Relaxed structures from a DFT study of N on O's site in Al2O3 (R-3c)

They can include metastable forms, forms that only their symmetry keeps from distorting, and reference structures, such as a clean host or a free molecule. Many lattices were held, and may come from another functional. Learned potentials proposed many of the starting structures, and made any amorphous part.

A supercell with the defect (76 Al, 1 N and 113 O atoms, net moment 1 μB), relaxed in HSE06:
190
Lattice="4.7596 10.9917 -4.3321 7.1393 -9.6178 -4.3321 -11.8989 -1.374 -4.3321" pbc="T T T"
Al 0 0.002 -11.071
Al 0 -2.745 -10.593
Al -2.385 1.369 -10.584
Al 2.38 1.375 -10.593
O -0.918 -4.122 -9.75
O -3.104 -2.865 -9.752
O 1.653 -2.853 -9.75
O 4.033 -1.258 -9.752
O -3.3 -0.02 -9.768
O 6.218 0.002 -9.757
O 4.032 1.264 -9.758
O -3.103 -5.387 -9.747
O -0.724 -1.263 -9.749
O 1.459 0.002 -9.749
O -0.731 1.259 -9.744
O -3.13 2.836 -9.711
O 1.65 2.859 -9.748
O -0.931 4.115 -9.745
O -3.11 5.378 -9.748
Al -4.755 -5.496 -8.903
Al 0.006 -5.493 -8.907
Al -2.371 -1.381 -8.904
Al 2.383 -1.371 -8.907
Al 7.141 -1.371 -8.911
Al -4.819 2.741 -8.906
Al -0.002 2.745 -8.902
Al 4.761 2.747 -8.915
Al -2.378 6.868 -8.907
Al -4.758 -0.046 -8.467
Al -4.76 -8.244 -8.418
Al -2.376 -4.126 -8.425
Al 2.386 -4.119 -8.421
Al 0.006 -0.004 -8.424
Al 4.759 -0.003 -8.433
Al 9.52 0.002 -8.426
Al -2.391 4.114 -8.412
Al 2.379 4.121 -8.427
Al -4.757 8.25 -8.428
O -3.835 -9.616 -7.58
O -6.415 -8.355 -7.57
O -1.648 -8.354 -7.587
O -4.03 -6.761 -7.578
O 0.737 -6.759 -7.589
O -6.216 -5.497 -7.579
O -1.452 -5.499 -7.584
O 3.308 -5.489 -7.574
O -4.028 -4.242 -7.582
O 0.733 -4.235 -7.581
O 5.496 -4.231 -7.578
O -6.408 -2.638 -7.585
O -1.643 -2.647 -7.582
O 3.113 -2.634 -7.581
O 7.871 -2.634 -7.583
O -3.828 -1.403 -7.593
O 0.93 -1.377 -7.582
O 5.683 -1.375 -7.588
O 10.442 -1.37 -7.582
O -6.408 -0.116 -7.596
O -1.628 -0.132 -7.572
O 3.11 -0.112 -7.586
O 7.865 -0.112 -7.591
N -4.007 1.449 -7.585
O 0.731 1.485 -7.581
O 5.483 1.483 -7.599
O 10.249 1.488 -7.583
O -1.452 2.746 -7.569
O 3.3 2.746 -7.587
O 8.062 2.749 -7.586
O -6.237 2.773 -7.59
O -4.037 4.044 -7.575
O 0.73 4.011 -7.582
O 5.483 4.012 -7.593
O -6.413 5.619 -7.583
O -1.651 5.608 -7.582
O 3.108 5.609 -7.585
O -3.833 6.881 -7.584
O 0.924 6.871 -7.583
O -6.408 8.138 -7.585
O -1.647 8.135 -7.586
O -4.027 9.735 -7.588
Al -7.121 1.381 -6.753
Al 7.131 1.377 -6.76
Al -7.14 -6.867 -6.734
Al -2.377 -6.87 -6.741
Al 2.385 -6.867 -6.74
Al -4.756 -2.756 -6.742
Al 0.005 -2.75 -6.739
Al 4.763 -2.747 -6.74
Al 9.521 -2.745 -6.739
Al -2.338 1.352 -6.698
Al 2.38 1.371 -6.741
Al -4.761 5.52 -6.738
Al 0.001 5.498 -6.74
Al 4.758 5.496 -6.745
Al -2.376 9.623 -6.748
Al 2.384 -9.615 -6.264
Al -4.76 -5.502 -6.256
Al 0.003 -5.496 -6.26
Al 4.765 -5.495 -6.251
Al -7.131 -1.372 -6.263
Al -2.375 -1.384 -6.261
Al 2.382 -1.375 -6.26
Al 7.143 -1.379 -6.265
Al -9.51 2.748 -6.26
Al 4.749 2.748 -6.272
Al -4.719 2.801 -6.26
Al 0.007 2.755 -6.255
Al -2.375 6.874 -6.259
Al 2.38 6.873 -6.26
Al 7.138 6.871 -6.259
O -5.644 1.383 -5.456
O 6.392 2.628 -5.452
O 4.033 -9.728 -5.417
O 1.653 -8.131 -5.421
O 6.415 -8.129 -5.408
O -0.922 -6.871 -5.421
O 3.84 -6.869 -5.413
O -3.108 -5.61 -5.416
O 1.654 -5.608 -5.417
O 6.416 -5.607 -5.408
O -5.487 -4.012 -5.417
O -0.726 -4.013 -5.415
O 4.035 -4.01 -5.412
O -3.299 -2.753 -5.416
O -8.057 -2.746 -5.42
O 1.461 -2.749 -5.416
O 6.22 -2.749 -5.416
O -10.242 -1.482 -5.417
O -5.48 -1.484 -5.422
O -0.723 -1.491 -5.412
O 4.032 -1.488 -5.418
O -7.853 0.119 -5.421
O -3.087 0.101 -5.397
O 1.653 0.11 -5.416
O 6.405 0.102 -5.428
O -10.435 1.376 -5.415
O -0.908 1.376 -5.405
O 3.834 1.372 -5.422
O -7.856 2.636 -5.417
O 1.654 2.637 -5.415
O -3.088 2.65 -5.382
O -5.483 4.249 -5.412
O -0.721 4.239 -5.411
O 4.026 4.238 -5.425
O -3.297 5.505 -5.41
O 1.46 5.498 -5.416
O 6.206 5.502 -5.422
O -0.725 6.761 -5.418
O 4.029 6.764 -5.417
O 1.653 8.358 -5.418
O 6.413 8.359 -5.417
O 3.84 9.621 -5.416
Al 4.761 -8.243 -4.57
Al -2.377 -4.124 -4.574
Al 2.382 -4.122 -4.573
Al -9.511 0.004 -4.577
Al -4.748 0.004 -4.582
Al 0.007 -0.004 -4.568
Al 4.754 -0.002 -4.578
Al -2.369 4.134 -4.562
Al 2.382 4.123 -4.575
Al 4.762 8.251 -4.574
Al 2.379 -6.869 -4.094
Al 4.763 -2.75 -4.092
Al -4.756 -2.746 -4.095
Al 0.002 -2.748 -4.093
Al -7.137 1.378 -4.1
Al -2.373 1.384 -4.073
Al 2.383 1.377 -4.092
Al 0.007 5.498 -4.092
Al 4.747 5.513 -4.096
O 0.924 -4.121 -3.251
O -1.649 -2.859 -3.25
O -4.028 -1.26 -3.251
O -6.21 0.007 -3.264
O 3.305 0.001 -3.252
O 3.115 2.862 -3.252
O 3.105 5.389 -3.251
O 3.109 -5.388 -3.244
O 3.111 -2.861 -3.25
O 0.732 -1.262 -3.249
O -1.45 0.004 -3.243
O -4.027 1.264 -3.247
O 0.735 1.263 -3.245
O -1.64 2.865 -3.234
O 0.928 4.123 -3.248
Al -2.376 -1.372 -2.408
Al 2.384 -1.373 -2.409
Al 0.009 2.751 -2.401
Al 0.004 0.003 -1.923
